Relaxed structures from a DFT study of MoF6 adsorbed on bare amorphous InGaZnO4

They can include metastable forms and reference structures, such as a clean host or a free molecule. Learned potentials proposed many of the starting structures, and made any amorphous part.

A slab (F6Ga12H6In12MoO51Zn12), relaxed in r2SCAN+rVV10 with the first 49 atoms held:
100
Lattice="10.829 0 0 0.3179 10.7511 0 0 0 32" pbc="T T F"
H 6.159 1.301 5.038
H 9.985 6.903 5
O 6.706 1.677 5.732
H 1.831 8.44 5.737
O 10.09 6.826 5.95
H 6.772 5.285 6.134
O 8.868 9.608 6.05
O 2.513 8.651 6.381
H 3.297 10.146 6.561
Zn 3.717 7.121 6.902
Zn 6.086 3.032 7.03
O 6.423 4.947 6.963
O 2.601 5.678 7.016
In 7.698 0.346 7.124
Zn 0.766 6.134 7.088
Ga 9.493 8.29 7.071
O 3.888 10.652 7.162
O 5.386 7.717 7.442
O 4.489 2.702 8.114
O 0.259 7.92 8.051
O 1.716 3.176 8.243
Zn 1.709 9.127 8.236
Ga 4.83 9.322 8.173
O 7.258 2.042 8.269
In 2.622 1.39 8.402
H 9.552 5.044 8.396
O 10.501 5.272 8.447
O 8.415 7.617 8.45
O 6.345 10.305 8.376
In 3.377 4.463 8.578
In 6.727 6.307 8.645
O 9.246 10.389 8.787
O 0.994 0.127 8.881
O 3.435 8.629 9.243
In 5.629 1.426 9.6
O 8.09 4.944 9.619
O 4.987 5.459 9.582
Ga 10.218 0.599 9.681
O 9.913 2.411 9.734
Zn 8.079 2.971 9.749
In 10.23 7.105 9.838
In 7.68 9.351 9.783
In 0.573 3.853 9.89
O 3.678 0.929 10.12
O 2.184 5.177 10.183
Zn 4.381 7.154 10.381
O 6.287 7.765 10.385
O 6.467 2.804 10.964
Zn 2.419 8.977 10.968
O 0.573 8.47 10.929
O 6.579 0.091 10.954
O 10.42 5.541 11.198
Zn 5.713 4.572 11.29
O 1.516 2.474 11.409
Ga 8.698 4.979 11.435
O 8.764 8.319 11.362
O 10.008 0.327 11.529
Ga 2.936 1.277 11.805
O 3.212 7.308 11.909
Ga 10.232 9.312 12.079
In 2.398 5.358 12.227
O 7.17 5.683 12.165
Ga 7.083 7.529 12.153
O 9.04 3.397 12.325
O 2.865 10.265 12.28
In 6.442 1.276 12.584
O 4.305 4.602 12.617
In 10.702 2.04 12.665
O 4.378 1.722 12.875
O 5.753 8.536 13.116
Zn 3.877 8.514 13.32
O 1.265 4.599 13.782
O 6.578 2.947 13.918
Ga 4.74 3.308 13.859
O 8.028 7.73 13.896
O 10.721 9.56 13.853
O 1.452 1.495 14.005
Zn 1.912 10.408 14.024
O 7.599 10.738 13.966
Ga 8.332 3.321 14.078
O 9.464 1.906 14.426
Ga 6.924 9.144 14.413
Zn 9.078 0.07 14.686
O 2.572 8.756 14.69
Zn 0.885 8.066 14.825
O 8.958 4.867 14.861
Ga 10.862 4.953 15.159
Ga 8.736 6.685 15.152
In 2.049 3.008 15.282
O 10.571 6.775 15.395
O 3.984 3.334 15.46
F 8.751 9.354 15.957
F 6.301 8.941 16.099
O 0.592 3.809 16.39
O 8.008 7.115 16.822
Mo 7.83 8.595 17.781
F 7.53 10.413 17.849
F 9.6 8.993 18.157
F 6.118 8.407 18.414
F 8.101 7.801 19.414

A slab (F6Ga12H6In12MoO51Zn12), relaxed in r2SCAN+rVV10 with the first 49 atoms held:
100
Lattice="10.829 0 0 0.3179 10.7511 0 0 0 32" pbc="T T F"
H 6.159 1.301 5.038
H 9.985 6.903 5
O 6.706 1.677 5.732
H 1.831 8.44 5.737
O 10.09 6.826 5.95
H 6.772 5.285 6.134
O 8.868 9.608 6.05
O 2.513 8.651 6.381
H 3.297 10.146 6.561
Zn 3.717 7.121 6.902
Zn 6.086 3.032 7.03
O 6.423 4.947 6.963
O 2.601 5.678 7.016
In 7.698 0.346 7.124
Zn 0.766 6.134 7.088
Ga 9.493 8.29 7.071
O 3.888 10.652 7.162
O 5.386 7.717 7.442
O 4.489 2.702 8.114
O 0.259 7.92 8.051
O 1.716 3.176 8.243
Zn 1.709 9.127 8.236
Ga 4.83 9.322 8.173
O 7.258 2.042 8.269
In 2.622 1.39 8.402
H 9.552 5.044 8.396
O 10.501 5.272 8.447
O 8.415 7.617 8.45
O 6.345 10.305 8.376
In 3.377 4.463 8.578
In 6.727 6.307 8.645
O 9.246 10.389 8.787
O 0.994 0.127 8.881
O 3.435 8.629 9.243
In 5.629 1.426 9.6
O 8.09 4.944 9.619
O 4.987 5.459 9.582
Ga 10.218 0.599 9.681
O 9.913 2.411 9.734
Zn 8.079 2.971 9.749
In 10.23 7.105 9.838
In 7.68 9.351 9.783
In 0.573 3.853 9.89
O 3.678 0.929 10.12
O 2.184 5.177 10.183
Zn 4.381 7.154 10.381
O 6.287 7.765 10.385
O 6.467 2.804 10.964
Zn 2.419 8.977 10.968
O 6.588 0.077 10.995
O 0.607 8.434 10.963
O 10.415 5.543 11.198
O 8.829 8.32 11.229
Zn 5.663 4.546 11.297
O 1.503 2.425 11.364
Ga 8.678 5.006 11.421
O 10.023 0.332 11.553
Ga 2.898 1.245 11.791
O 3.239 7.326 11.89
Ga 10.235 9.305 12.027
Ga 7.192 7.537 12.124
O 7.14 5.684 12.166
O 8.981 3.408 12.268
In 2.293 5.445 12.288
O 2.864 10.21 12.323
O 4.189 4.549 12.579
In 6.329 1.097 12.697
In 10.707 2.184 12.664
O 4.311 1.644 12.893
O 5.924 8.549 13.103
Zn 4.042 8.506 13.186
O 1.006 4.556 13.726
O 8.403 7.769 13.67
Ga 4.631 3.267 13.827
O 6.467 2.825 13.91
O 10.713 9.657 13.86
Zn 1.796 10.412 13.941
O 1.386 1.516 14.007
Ga 8.192 3.33 13.976
F 1.853 7.526 14.198
O 7.472 10.602 14.281
Zn 8.989 0.182 14.415
O 9.388 1.973 14.359
Ga 7.023 8.846 14.565
O 8.713 4.841 14.835
F 4.2 7.132 14.926
Zn 10.922 8.105 14.912
F 3.28 9.428 14.855
Ga 10.624 4.968 15.193
Ga 8.34 6.628 15.188
In 1.913 3.099 15.275
O 3.864 3.317 15.421
O 10.147 6.681 15.733
O 7.129 7.716 15.978
F 2.269 5.99 16.066
Mo 2.925 7.732 16.242
O 0.349 3.724 16.333
O 1.491 8.651 16.421
F 4.306 8.752 16.907
F 3.013 7.125 17.969

A slab (F6Ga12H6In12MoO51Zn12), relaxed in r2SCAN+rVV10 with the first 49 atoms held:
100
Lattice="10.829 0 0 0.3179 10.7511 0 0 0 32" pbc="T T F"
H 6.159 1.301 5.038
H 9.985 6.903 5
O 6.706 1.677 5.732
H 1.831 8.44 5.737
O 10.09 6.826 5.95
H 6.772 5.285 6.134
O 8.868 9.608 6.05
O 2.513 8.651 6.381
H 3.297 10.146 6.561
Zn 3.717 7.121 6.902
Zn 6.086 3.032 7.03
O 6.423 4.947 6.963
O 2.601 5.678 7.016
In 7.698 0.346 7.124
Zn 0.766 6.134 7.088
Ga 9.493 8.29 7.071
O 3.888 10.652 7.162
O 5.386 7.717 7.442
O 4.489 2.702 8.114
O 0.259 7.92 8.051
O 1.716 3.176 8.243
Zn 1.709 9.127 8.236
Ga 4.83 9.322 8.173
O 7.258 2.042 8.269
In 2.622 1.39 8.402
H 9.552 5.044 8.396
O 10.501 5.272 8.447
O 8.415 7.617 8.45
O 6.345 10.305 8.376
In 3.377 4.463 8.578
In 6.727 6.307 8.645
O 9.246 10.389 8.787
O 0.994 0.127 8.881
O 3.435 8.629 9.243
In 5.629 1.426 9.6
O 8.09 4.944 9.619
O 4.987 5.459 9.582
Ga 10.218 0.599 9.681
O 9.913 2.411 9.734
Zn 8.079 2.971 9.749
In 10.23 7.105 9.838
In 7.68 9.351 9.783
In 0.573 3.853 9.89
O 3.678 0.929 10.12
O 2.184 5.177 10.183
Zn 4.381 7.154 10.381
O 6.287 7.765 10.385
O 6.467 2.804 10.964
Zn 2.419 8.977 10.968
O 0.562 8.495 10.89
O 6.571 0.085 10.996
O 10.446 5.551 11.2
Zn 5.739 4.587 11.299
Ga 8.727 4.973 11.427
O 8.752 8.296 11.358
O 9.997 0.335 11.536
O 1.515 2.545 11.491
Ga 2.913 1.298 11.77
O 3.103 7.256 11.837
Ga 10.22 9.307 12.038
In 2.356 5.293 12.214
O 7.228 5.7 12.198
Ga 7.069 7.549 12.176
O 9.085 3.373 12.276
O 2.737 10.341 12.256
In 6.326 1.267 12.623
O 4.318 4.684 12.617
In 10.766 1.959 12.749
O 4.306 1.83 12.862
O 5.565 8.406 12.944
Zn 3.742 8.214 13.367
O 1.24 4.636 13.812
O 10.417 9.475 13.846
O 6.556 2.958 13.899
Ga 4.732 3.402 13.877
Ga 8.319 3.336 13.985
O 7.795 7.941 13.992
O 1.474 1.444 14.199
Zn 2.674 10.533 14.237
O 7.341 10.73 14.159
Zn 8.883 0.065 14.374
O 9.393 1.879 14.388
Ga 6.32 9.252 14.387
O 8.951 4.894 14.736
Zn 0.757 8.216 14.724
O 2.52 8.668 14.716
F 4.716 10.276 14.698
Ga 8.627 6.699 14.937
F 5.861 5.856 15.067
Ga 10.824 5.062 15.158
In 2.017 3.098 15.311
O 10.435 6.879 15.32
O 3.957 3.476 15.469
O 5.803 8.24 15.993
O 0.572 3.954 16.417
F 7.757 6.765 16.617
Mo 5.682 6.67 16.744
F 3.89 6.455 16.812
F 6.163 4.999 17.382
F 5.893 7.287 18.449
